Relaxed structures from a DFT study of these cases:
- the reaction Sn* + PMe3(g) → Sn(PMe3)* at a top Sn atom (originally bonded to 6 F) on SnF4(001)
- the reaction Sn(PMe3)* + 4 F* → Sn vacancy + SnF4(PMe3)(g) at a top Sn atom (originally bonded to 6 F) on SnF4(001)
- the reaction Sn* + 4 F* → Sn vacancy + SnF4(g) at a top Sn atom (originally bonded to 6 F) on SnF4(001)
- the reaction Sn* + 4 F* + PMe3(g) → Sn vacancy + SnF4(PMe3)(g) at a top Sn atom (originally bonded to 6 F) on SnF4(001)
- the etch reaction SnF4(s) + PMe3(g) → SnF4(PMe3)(g) of bulk SnF4 (I4/mmm)
- a top Sn atom (originally bonded to 6 F) carrying 1 PMe3 on SnF4(001)

They can include metastable forms and reference structures, such as a clean host or a free molecule. Learned potentials proposed many of the starting structures, and made any amorphous part.

A slab (C3F120H9PSn30), relaxed in r2SCAN+rVV10 with the first 40 atoms held:
163
Lattice="12.8433 0 0 0.0001 12.8432 0 0 0 30" pbc="T T F"
F 6.421 -0.001 6
F 2.568 1.284 6
F 11.558 2.568 6
F 7.705 3.852 6
F 3.853 5.136 6
F 0 6.421 6
F 8.99 7.705 6
F 5.137 8.99 6
F 1.284 10.274 6
F 10.274 11.558 6
Sn 6.421 -0.001 7.871
F 4.495 0.642 7.851
F 10.916 0.641 7.852
Sn 2.568 1.284 7.872
F 0.641 1.926 7.852
F 7.064 1.926 7.851
Sn 11.558 2.568 7.872
F 3.21 3.21 7.852
F 9.632 3.211 7.852
Sn 7.705 3.852 7.872
F 5.779 4.495 7.852
F 12.201 4.494 7.852
Sn 3.852 5.137 7.872
F 1.926 5.779 7.852
F 8.348 5.779 7.852
Sn -0.001 6.421 7.871
F 4.495 7.063 7.851
F 10.916 7.063 7.852
Sn 8.99 7.705 7.872
F 0.642 8.347 7.852
F 7.063 8.348 7.852
Sn 5.137 8.989 7.872
F 3.21 9.632 7.852
F 9.633 9.632 7.852
Sn 1.284 10.274 7.872
F 5.779 10.916 7.852
F 12.201 10.916 7.852
Sn 10.274 11.558 7.872
F 1.927 12.2 7.852
F 8.348 12.2 7.852
F 6.421 0.002 9.76
F 2.572 1.285 9.762
F 8.979 1.286 9.816
F 5.148 2.569 9.813
F 11.553 2.569 9.761
F 7.705 3.85 9.761
F 1.273 3.86 9.812
F 3.856 5.138 9.761
F 10.27 5.133 9.824
F 6.424 6.412 9.819
F 12.841 6.421 9.761
F 2.566 7.701 9.815
F 8.989 7.7 9.762
F 5.139 8.994 9.762
F 11.558 8.989 9.817
F 1.285 10.273 9.761
F 7.705 10.279 9.814
F 3.858 11.561 9.808
F 10.27 11.557 9.762
F 0.007 12.839 9.804
Sn 12.841 -0.001 11.695
F 4.517 0.635 11.714
F 10.919 0.634 11.675
Sn 8.99 1.282 11.705
F 0.632 1.929 11.703
F 7.062 1.925 11.727
Sn 5.135 2.571 11.702
F 3.209 3.226 11.671
F 9.611 3.215 11.726
Sn 1.284 3.853 11.702
F 5.804 4.489 11.728
F 12.201 4.491 11.712
Sn 10.275 5.135 11.714
F 8.337 5.744 11.735
F 1.927 5.782 11.718
Sn 6.421 6.422 11.708
F 4.494 7.065 11.7
F 10.916 7.062 11.705
Sn 2.569 7.707 11.706
F 0.641 8.343 11.708
F 7.07 8.346 11.688
Sn 11.559 8.987 11.707
F 3.211 9.634 11.69
F 9.629 9.618 11.707
Sn 7.706 10.272 11.704
F 12.201 10.913 11.703
F 5.79 10.952 11.724
Sn 3.852 11.56 11.698
F 1.926 12.205 11.697
F 8.323 12.205 11.72
F 9.076 1.237 13.586
F 2.554 1.291 13.625
F 5.039 2.595 13.583
F 1.303 3.851 13.591
F 10.288 5.142 13.6
F 6.429 6.457 13.595
F 2.57 7.733 13.596
F 5.141 9.021 13.626
F 11.568 8.975 13.597
F 7.694 10.25 13.592
F 10.246 11.498 13.643
F 3.84 11.554 13.585
F 12.826 12.834 13.584
F 11.541 2.573 13.68
F 3.903 5.196 13.682
F 0.004 6.407 13.687
F 8.993 7.647 13.684
F 1.283 10.286 13.652
F 6.504 0.259 13.871
F 7.625 3.59 13.871
Sn 2.569 1.327 15.512
Sn 5.178 9.101 15.512
Sn 1.275 10.294 15.538
Sn 10.222 11.486 15.53
F 10.874 0.591 15.555
F 0.626 1.925 15.566
Sn 11.511 2.545 15.568
F 3.243 3.252 15.555
F 12.303 4.442 15.648
Sn 3.934 5.196 15.57
F 8.327 5.657 15.64
F 1.978 5.807 15.585
Sn 0.03 6.394 15.574
F 10.919 6.982 15.638
F 4.456 7.185 15.637
Sn 8.963 7.564 15.57
F 0.65 8.353 15.593
F 7.067 8.351 15.592
F 9.679 9.517 15.615
F 3.229 9.713 15.593
F 12.175 10.886 15.584
F 5.794 11.01 15.62
F 1.83 12.255 15.604
F 4.357 0.413 15.655
F 9.732 3.479 15.679
F 5.9 4.804 15.674
F 8.264 11.905 15.688
Sn 6.499 0.289 15.754
Sn 7.636 3.615 15.761
F 8.165 1.565 16.005
F 5.964 2.326 15.996
F 2.558 1.396 17.406
F 11.544 2.434 17.445
F 3.858 5.136 17.449
F 5.19 9.13 17.412
F 1.32 10.303 17.42
F 10.299 11.537 17.423
F 0.054 6.435 17.451
F 8.927 7.665 17.45
F 7.704 3.822 17.635
H 7.12 10.393 18.129
H 4.366 11.213 18.08
P 6.286 12.628 18.214
H 3.901 0.08 18.337
H 8.434 11.562 18.445
C 4.607 12.137 18.605
C 7.4 11.299 18.668
H 6.029 2.086 18.833
H 7.725 1.586 18.885
C 6.705 1.278 19.117
H 7.284 11.121 19.74
H 4.562 11.952 19.681
H 6.612 1.077 20.186

A slab (C3F120H9PSn30), relaxed in r2SCAN+rVV10 with the first 40 atoms held:
163
Lattice="12.8433 0 0 0.0001 12.8432 0 0 0 30" pbc="T T F"
F 6.421 -0.001 6
F 2.568 1.284 6
F 11.558 2.568 6
F 7.705 3.852 6
F 3.853 5.136 6
F 0 6.421 6
F 8.99 7.705 6
F 5.137 8.99 6
F 1.284 10.274 6
F 10.274 11.558 6
Sn 6.421 -0.001 7.871
F 4.495 0.642 7.851
F 10.916 0.641 7.852
Sn 2.568 1.284 7.872
F 0.641 1.926 7.852
F 7.064 1.926 7.851
Sn 11.558 2.568 7.872
F 3.21 3.21 7.852
F 9.632 3.211 7.852
Sn 7.705 3.852 7.872
F 5.779 4.495 7.852
F 12.201 4.494 7.852
Sn 3.852 5.137 7.872
F 1.926 5.779 7.852
F 8.348 5.779 7.852
Sn -0.001 6.421 7.871
F 4.495 7.063 7.851
F 10.916 7.063 7.852
Sn 8.99 7.705 7.872
F 0.642 8.347 7.852
F 7.063 8.348 7.852
Sn 5.137 8.989 7.872
F 3.21 9.632 7.852
F 9.633 9.632 7.852
Sn 1.284 10.274 7.872
F 5.779 10.916 7.852
F 12.201 10.916 7.852
Sn 10.274 11.558 7.872
F 1.927 12.2 7.852
F 8.348 12.2 7.852
F 0.001 0.009 9.811
F 6.416 0.001 9.761
F 2.566 1.283 9.761
F 8.996 1.287 9.815
F 5.13 2.565 9.815
F 11.56 2.569 9.761
F 1.284 3.843 9.816
F 7.71 3.851 9.762
F 3.854 5.132 9.761
F 10.28 5.134 9.82
F 0.001 6.416 9.761
F 6.42 6.421 9.812
F 2.571 7.715 9.815
F 8.99 7.705 9.761
F 5.137 8.991 9.761
F 11.554 8.976 9.817
F 1.283 10.278 9.761
F 7.71 10.272 9.813
F 3.848 11.563 9.813
F 10.272 11.563 9.761
F 4.462 0.65 11.731
F 10.919 0.663 11.721
Sn 8.989 1.285 11.705
F 0.629 1.929 11.716
F 7.062 1.923 11.685
Sn 5.139 2.567 11.705
F 3.208 3.186 11.722
F 9.673 3.199 11.729
Sn 1.286 3.852 11.705
F 5.786 4.493 11.705
F 12.198 4.481 11.727
Sn 10.277 5.138 11.709
F 1.935 5.782 11.677
F 8.351 5.783 11.694
Sn 6.424 6.42 11.702
F 4.497 7.053 11.706
F 10.93 7.062 11.714
Sn 2.569 7.703 11.706
F 0.642 8.343 11.719
F 7.067 8.347 11.705
Sn 11.559 8.991 11.707
F 3.198 9.633 11.704
F 9.631 9.639 11.715
Sn 7.705 10.275 11.703
F 5.779 10.92 11.691
F 12.191 10.913 11.669
Sn 3.85 11.556 11.702
F 1.931 12.217 11.72
F 8.338 12.203 11.703
Sn 12.841 12.842 11.699
F 8.947 1.293 13.592
F 5.177 2.548 13.593
F 1.331 3.95 13.584
F 7.759 3.863 13.631
F 10.263 5.156 13.596
F 6.443 6.427 13.593
F 2.587 7.686 13.595
F 5.117 8.974 13.628
F 11.553 9.019 13.596
F 7.675 10.279 13.594
F 3.871 11.535 13.59
F 12.797 12.734 13.578
F 3.911 5.086 13.682
F 0.015 6.418 13.712
F 9.019 7.718 13.661
F 1.276 10.268 13.683
F 10.208 11.618 13.683
F 6.377 12.841 13.668
F 2.284 1.367 13.811
F 11.816 2.489 13.873
Sn 6.245 0.053 15.543
Sn 7.869 3.845 15.516
Sn 9.028 7.747 15.547
F 7.064 8.347 15.543
Sn 5.112 8.933 15.513
F 4.3 0.666 15.571
F 7.094 1.949 15.617
F 9.761 3.201 15.581
F 5.913 4.508 15.608
Sn 3.921 5.033 15.569
F 1.987 5.73 15.615
F 8.43 5.798 15.611
Sn 0.036 6.388 15.601
F 4.523 7 15.594
F 0.651 8.35 15.6
F 3.181 9.539 15.629
F 9.599 9.696 15.574
Sn 1.253 10.299 15.57
F 5.698 10.889 15.638
F 12.151 10.956 15.611
Sn 10.214 11.65 15.57
F 2.155 12.099 15.645
F 10.589 0.765 15.697
Sn 2.234 1.363 15.702
F 3.488 3.076 15.67
F 11.94 4.611 15.691
F 10.97 7.177 15.65
F 8.212 12.162 15.699
Sn 11.808 2.51 15.764
F 0.233 0.831 15.944
F 1.004 3.025 15.958
F 7.833 3.809 17.412
F 8.947 7.792 17.425
F 5.18 8.943 17.406
F 3.957 5.069 17.452
F 0.111 6.444 17.476
F 1.249 10.29 17.453
F 10.201 11.552 17.458
F 2.57 1.236 17.565
F 11.528 2.57 17.621
H 4.628 2.121 18.024
P 6.041 0.191 18.058
H 3.823 12.154 18.102
H 6.353 2.567 18.233
H 5.04 10.863 18.344
H 8.377 0.488 18.508
C 5.569 1.86 18.507
H 7.928 11.619 18.536
C 4.766 11.89 18.585
C 7.611 12.622 18.822
H 5.422 1.88 19.59
H 4.646 11.996 19.666
H 7.492 12.674 19.906

A slab (C3F120H9PSn30), relaxed in r2SCAN+rVV10 with the first 40 atoms held:
163
Lattice="12.8433 0 0 0.0001 12.8432 0 0 0 30" pbc="T T F"
F 6.421 -0.001 6
F 2.568 1.284 6
F 11.558 2.568 6
F 7.705 3.852 6
F 3.853 5.136 6
F 0 6.421 6
F 8.99 7.705 6
F 5.137 8.99 6
F 1.284 10.274 6
F 10.274 11.558 6
Sn 6.421 -0.001 7.871
F 4.495 0.642 7.851
F 10.916 0.641 7.852
Sn 2.568 1.284 7.872
F 0.641 1.926 7.852
F 7.064 1.926 7.851
Sn 11.558 2.568 7.872
F 3.21 3.21 7.852
F 9.632 3.211 7.852
Sn 7.705 3.852 7.872
F 5.779 4.495 7.852
F 12.201 4.494 7.852
Sn 3.852 5.137 7.872
F 1.926 5.779 7.852
F 8.348 5.779 7.852
Sn -0.001 6.421 7.871
F 4.495 7.063 7.851
F 10.916 7.063 7.852
Sn 8.99 7.705 7.872
F 0.642 8.347 7.852
F 7.063 8.348 7.852
Sn 5.137 8.989 7.872
F 3.21 9.632 7.852
F 9.633 9.632 7.852
Sn 1.284 10.274 7.872
F 5.779 10.916 7.852
F 12.201 10.916 7.852
Sn 10.274 11.558 7.872
F 1.927 12.2 7.852
F 8.348 12.2 7.852
F 0.002 0.009 9.808
F 6.416 0.001 9.761
F 2.566 1.283 9.761
F 8.996 1.287 9.811
F 5.13 2.565 9.814
F 11.56 2.569 9.761
F 1.283 3.843 9.818
F 7.71 3.851 9.762
F 3.854 5.132 9.761
F 10.28 5.134 9.819
F 0.001 6.416 9.761
F 6.419 6.421 9.812
F 2.571 7.715 9.815
F 8.99 7.705 9.761
F 5.137 8.991 9.761
F 11.554 8.976 9.815
F 1.283 10.277 9.761
F 7.71 10.272 9.812
F 3.848 11.563 9.812
F 10.272 11.563 9.761
F 4.461 0.65 11.73
F 10.919 0.664 11.719
Sn 8.989 1.285 11.701
F 0.63 1.928 11.716
F 7.062 1.923 11.684
Sn 5.138 2.567 11.704
F 3.208 3.187 11.723
F 9.673 3.199 11.727
Sn 1.286 3.852 11.707
F 5.784 4.493 11.705
F 12.197 4.481 11.728
Sn 10.277 5.139 11.708
F 1.936 5.781 11.679
F 8.352 5.786 11.691
Sn 6.424 6.42 11.702
F 4.497 7.054 11.708
F 10.93 7.062 11.714
Sn 2.569 7.702 11.706
F 0.641 8.341 11.719
F 7.065 8.348 11.705
Sn 11.559 8.99 11.706
F 3.2 9.632 11.704
F 9.63 9.638 11.713
Sn 7.704 10.275 11.702
F 5.779 10.919 11.69
F 12.191 10.912 11.667
Sn 3.85 11.555 11.702
F 1.931 12.216 11.72
F 8.337 12.204 11.701
Sn 12.84 12.841 11.697
F 8.947 1.295 13.588
F 5.177 2.548 13.593
F 1.331 3.95 13.586
F 7.759 3.873 13.619
F 10.262 5.157 13.595
F 6.442 6.428 13.593
F 2.588 7.684 13.596
F 5.119 8.979 13.637
F 11.551 9.018 13.595
F 7.676 10.28 13.593
F 3.87 11.536 13.589
F 12.797 12.733 13.576
F 3.913 5.085 13.686
F 0.016 6.414 13.713
F 9.015 7.718 13.66
F 1.276 10.262 13.678
F 10.207 11.617 13.675
F 6.374 12.837 13.666
F 2.284 1.37 13.814
F 11.822 2.488 13.872
Sn 6.247 0.058 15.54
Sn 7.873 3.848 15.504
Sn 9.028 7.749 15.546
Sn 5.112 8.938 15.523
F 4.299 0.661 15.576
F 7.102 1.954 15.593
F 9.764 3.203 15.568
F 5.916 4.506 15.609
Sn 3.923 5.033 15.572
F 1.989 5.728 15.618
F 8.426 5.801 15.61
Sn 0.037 6.386 15.601
F 4.526 7.002 15.599
F 10.969 7.173 15.646
F 0.65 8.347 15.598
F 7.064 8.353 15.552
F 3.178 9.537 15.628
F 9.6 9.696 15.569
Sn 1.252 10.296 15.566
F 12.15 10.954 15.601
Sn 10.215 11.649 15.562
F 2.153 12.095 15.635
F 10.586 0.764 15.689
Sn 2.235 1.357 15.705
F 3.488 3.075 15.679
F 11.943 4.607 15.695
F 5.695 10.899 15.65
F 8.213 12.159 15.694
Sn 11.809 2.506 15.763
F 0.231 0.826 15.943
F 1.004 3.019 15.967
F 7.842 3.799 17.4
F 8.953 7.787 17.424
F 5.175 8.954 17.414
F 1.241 10.289 17.448
F 3.964 5.071 17.456
F 0.109 6.443 17.476
F 10.209 11.549 17.45
F 2.565 1.216 17.568
F 11.508 2.556 17.618
H 4.55 2.102 18.017
P 6.097 0.274 18.053
H 6.251 2.667 18.147
H 3.939 12.122 18.222
H 8.423 0.74 18.364
H 5.226 10.895 18.402
C 5.524 1.92 18.467
H 8.087 11.855 18.559
C 4.917 11.91 18.658
C 7.719 0.014 18.774
H 5.421 1.962 19.555
H 4.85 12.014 19.743
H 7.647 0.16 19.854

A molecule (C3F4H9PSn), relaxed in r2SCAN+rVV10:
18
C3F4H9PSn
Sn -0.983 -0.913 -1.859
F -0.038 0.496 -2.797
F -1.794 -1.668 -3.403
F -0.011 -2.508 -1.339
F -2.639 -0.488 -0.946
P 0.12 0.113 0.23
C 1.922 0.086 0.108
C -0.375 1.833 0.467
C -0.328 -0.786 1.731
H 2.381 0.526 0.995
H 2.222 0.645 -0.778
H 2.251 -0.947 -0.003
H 0.096 2.257 1.355
H -1.459 1.876 0.57
H -0.085 2.407 -0.413
H -1.412 -0.757 1.847
H -0.017 -1.825 1.624
H 0.148 -0.347 2.608
